Relaxed surfaces of Sn3Sb4 (R-3m)

Miller indices refer to the conventional cell with roughly a = 4.4 Å, c = 76.6 Å. A slab's termination, or an adsorbate's site, needn't be the most stable one. Unless it was free, the lattice is the bulk crystal's, which may come from another functional.

A (1 1 -2 18) slab (48 Sb and 36 Sn atoms), relaxed in r2SCAN+rVV10 with the first 30 atoms held:
84
Lattice="7.5432 0 0 2.5144 28.1132 0 0 0 25.5966" pbc="T T F"
Sn 5.029 14.08 10.744
Sn 7.543 23.931 10.996
Sn 6.286 10.049 11.088
Sb 7.543 5.861 11.349
Sn 8.8 19.885 11.332
Sb 1.257 1.631 11.588
Sb 2.514 15.701 11.595
Sb 3.772 11.466 11.832
Sb 5.029 25.533 11.837
Sb 5.029 7.255 12.081
Sb 6.286 21.298 12.073
Sb 6.286 3.025 12.319
Sn 7.543 17.114 12.337
Sn 2.514 26.95 12.581
Sn 1.257 13.068 12.672
Sn 3.772 22.919 12.924
Sn 2.514 9.037 13.016
Sb 3.772 4.849 13.277
Sn 5.029 18.873 13.26
Sb 5.029 0.619 13.516
Sb 6.286 14.689 13.523
Sb 7.543 10.454 13.76
Sb 8.8 24.521 13.765
Sb 1.257 6.243 14.009
Sb 2.514 20.286 14.001
Sb 2.514 2.013 14.248
Sn 3.772 16.102 14.265
Sn 6.286 25.938 14.509
Sn 5.029 12.056 14.6
Sn 7.543 21.907 14.852
Sn 6.321 12.058 7.313
Sn 7.417 25.883 7.333
Sb 2.488 17.59 7.595
Sn 8.655 21.739 7.579
Sb 7.621 7.859 7.652
Sb 1.353 3.746 7.781
Sb 5.011 27.544 7.875
Sb 3.837 13.411 8.094
Sb 5.328 9.414 8.293
Sb 6.325 23.324 8.342
Sb 6.596 5.266 8.516
Sn 7.824 19.028 8.686
Sn 0.26 1.163 8.837
Sn 1.471 15.168 8.86
Sn 3.869 25.123 9.117
Sn 2.528 11.073 9.232
Sb 3.8 6.859 9.521
Sn 4.999 20.852 9.476
Sb 6.325 16.679 9.695
Sb 5.007 2.591 9.764
Sb 7.575 12.498 9.948
Sb 8.734 26.48 9.917
Sn 3.763 18.052 10.137
Sb 2.478 22.273 10.123
Sb 1.387 8.308 10.174
Sb 2.629 4.136 10.295
Sn 6.28 28.036 10.439
Sn 6.292 7.951 15.158
Sb 7.429 3.738 15.302
Sb 3.641 27.679 15.423
Sb 2.551 13.714 15.473
Sn 8.809 17.935 15.459
Sb 4.997 23.489 15.648
Sb 3.838 9.507 15.68
Sb 5.05 5.283 15.832
Sb 6.247 19.308 15.901
Sb 6.257 1.015 16.075
Sn 7.573 15.135 16.12
Sn 2.501 24.914 16.365
Sn 1.16 10.864 16.48
Sn 3.558 20.819 16.737
Sn 2.254 6.711 16.759
Sn 4.748 16.959 16.91
Sb 3.461 2.608 17.081
Sb 6.247 12.663 17.255
Sb 7.244 26.573 17.304
Sb 8.735 22.576 17.503
Sb 7.561 8.443 17.722
Sb 1.161 4.128 17.816
Sb 2.437 0.015 17.944
Sn 3.917 14.248 18.017
Sb 2.541 18.397 18.002
Sn 5.155 10.104 18.263
Sn 6.251 23.929 18.284
